Relaxed surfaces of CoGeSb (P21/c)

Miller indices refer to the conventional cell with roughly a = 6.0 Å, b = 6.2 Å, c = 6.5 Å, beta = 117.5°. A slab's termination, or an adsorbate's site, needn't be the most stable one. Unless it was free, the lattice is the bulk crystal's, which may come from another functional.

A (100) slab (8 Co, 8 Ge and 8 Sb atoms), relaxed in r2SCAN:
24
Lattice="6.1335 0 0 0 6.4567 0 0 0 23.3183" pbc="T T F"
Ge 0.983 3.211 7.346
Ge 2.084 6.439 7.346
Co 0.134 1.124 7.853
Co 2.933 4.352 7.853
Sb 3.926 2.069 7.983
Sb 5.275 5.297 7.983
Sb 0.81 2.046 9.998
Sb 2.257 5.274 9.998
Co 3.125 2.943 10.404
Co 6.075 6.171 10.404
Ge 3.966 0.797 10.79
Ge 5.234 4.025 10.79
Ge 0.899 0.554 12.529
Ge 2.167 3.782 12.529
Co 3.008 1.637 12.914
Co 0.058 4.865 12.914
Sb 5.324 2.533 13.321
Sb 3.876 5.762 13.321
Sb 2.208 2.51 15.335
Sb 0.859 5.739 15.335
Co 3.2 0.227 15.465
Co 6 3.455 15.465
Ge 5.15 1.369 15.973
Ge 4.05 4.597 15.973

A (100) slab (8 Co, 8 Ge and 8 Sb atoms), relaxed in r2SCAN:
24
Lattice="6.1335 0 0 0 6.4567 0 0 0 23.1816" pbc="T T F"
Sb 2.238 1.327 7.168
Sb 0.827 4.555 7.169
Co 6.117 2.29 7.957
Co 3.082 5.519 7.957
Ge 5.275 0.12 8.056
Ge 3.924 3.348 8.056
Ge 2.154 0.147 9.783
Ge 0.912 3.375 9.783
Co 0.062 1.14 10.274
Co 3.005 4.368 10.274
Sb 3.889 2.073 10.672
Sb 5.311 5.302 10.671
Sb 0.822 2.056 12.511
Sb 2.245 5.284 12.51
Co 3.129 2.989 12.908
Co 6.072 6.217 12.908
Ge 3.979 0.754 13.399
Ge 5.222 3.983 13.399
Ge 0.859 0.781 15.126
Ge 2.21 4.009 15.126
Co 3.052 1.839 15.224
Co 0.016 5.068 15.224
Sb 5.306 2.802 16.013
Sb 3.896 6.03 16.014

A (10-1) slab (8 Co, 8 Ge and 8 Sb atoms, net moment 0.3 μB), relaxed in r2SCAN:
24
Lattice="6.1335 0 0 0 6.4557 0 0 0 23.3042" pbc="T T F"
Sb 3.807 4.954 7.083
Ge 4.956 1.9 7.432
Co 3.038 0.754 7.868
Co 6.041 3.928 7.857
Sb 0.7 6.266 8.022
Ge 2.102 2.905 8.074
Ge 3.992 6.257 9.773
Sb 5.407 2.979 10.017
Co 3.077 1.985 10.245
Co 6.104 5.362 10.38
Ge 0.993 0.962 10.808
Sb 2.294 4.35 10.753
Ge 5.14 4.591 12.496
Sb 3.839 1.203 12.551
Co 0.03 0.191 12.924
Co 3.056 3.568 13.059
Sb 0.727 2.574 13.287
Ge 2.142 5.751 13.531
Ge 4.031 2.648 15.231
Sb 5.433 5.743 15.282
Co 0.092 1.625 15.448
Co 3.095 4.799 15.436
Ge 1.177 3.653 15.872
Sb 2.327 0.599 16.221

A (021) slab (16 Co, 16 Ge and 16 Sb atoms, net moment 0.2 μB), relaxed in r2SCAN:
48
Lattice="5.9884 0 0 0.002 12.9803 0 0 0 25.0485" pbc="T T F"
Sb 1.511 9.163 7.971
Sb 0.063 6.33 8.247
Sb 4.512 12.202 8.207
Ge 3.143 2.632 8.36
Co 1.633 4.435 8.546
Co 4.571 4.369 8.461
Sb 0.324 2.298 8.554
Ge 3.107 6.203 8.712
Ge 1.123 11.734 8.798
Co 2.494 0.55 8.862
Ge 4.42 9.686 8.867
Co 3.021 8.21 9.851
Co 5.957 8.293 9.85
Ge 1.515 4.335 10.901
Sb 4.511 4.495 10.964
Ge 0.018 1.236 11.087
Sb 3.027 1.249 11.123
Co 4.579 12.225 11.059
Co 1.416 12.271 11.082
Ge 0.035 10.317 11.159
Sb 1.47 7.026 11.439
Sb 2.962 10.284 11.363
Ge 4.487 7.196 11.5
Co 0.078 3.227 12.502
Co 2.915 3.325 12.547
Ge 4.496 12.337 13.549
Sb 1.525 12.506 13.609
Sb 0.033 9.248 13.685
Sb 5.954 5.303 13.925
Ge 2.96 9.215 13.889
Ge 2.975 5.316 13.962
Co 1.579 7.261 13.966
Co 4.405 7.307 13.989
Sb 4.471 2.057 14.084
Ge 1.479 2.217 14.147
Co 3.027 11.24 15.198
Co 5.963 11.323 15.197
Co 0.499 6.002 16.187
Ge 4.564 9.846 16.181
Ge 5.874 0.349 16.336
Ge 1.873 7.798 16.251
Co 1.36 2.117 16.502
Sb 2.67 4.254 16.494
Co 4.41 2.183 16.588
Ge 5.838 3.919 16.688
Sb 2.93 0.222 16.801
Sb 4.472 7.33 16.842
Sb 1.484 10.37 17.077

A (011) slab (12 Co, 12 Ge and 12 Sb atoms, net moment 0.5 μB), relaxed in r2SCAN:
36
Lattice="5.9884 0 0 2.9952 8.3867 0 0 0 26.38" pbc="T T F"
Ge 1.45 2.2 7.169
Sb 4.463 3.859 7.502
Sb 5.974 8.378 8.077
Ge 6.009 0.093 8.64
Co 6.007 2.393 9.022
Co 2.93 2.466 8.982
Co 4.416 6.593 8.981
Co 7.561 6.712 9.118
Ge 2.92 4.822 9.639
Sb 6.041 4.828 9.837
Sb 4.436 1.814 10.914
Ge 1.493 2.019 10.874
Sb 4.517 7.66 11.296
Ge 7.479 7.525 11.36
Sb 3.005 4.637 12.366
Ge 5.991 4.649 12.63
Co 1.433 2.818 13.145
Co 4.553 2.837 13.235
Co 6.04 6.978 13.202
Co 2.942 7.064 13.178
Ge 5.984 1.006 13.75
Sb 2.982 1.018 14.014
Ge 7.491 6.517 15.02
Sb 4.464 6.382 15.084
Ge 4.493 3.636 15.506
Sb 1.55 3.841 15.466
Sb 5.934 0.827 16.543
Ge 3.066 0.833 16.741
Co 7.409 7.33 17.262
Co 3.056 3.189 17.398
Co 5.967 3.261 17.358
Co 4.565 7.449 17.399
Ge 5.966 5.562 17.74
Sb 3.007 5.664 18.303
Sb 1.523 1.796 18.878
Ge 4.536 3.455 19.211
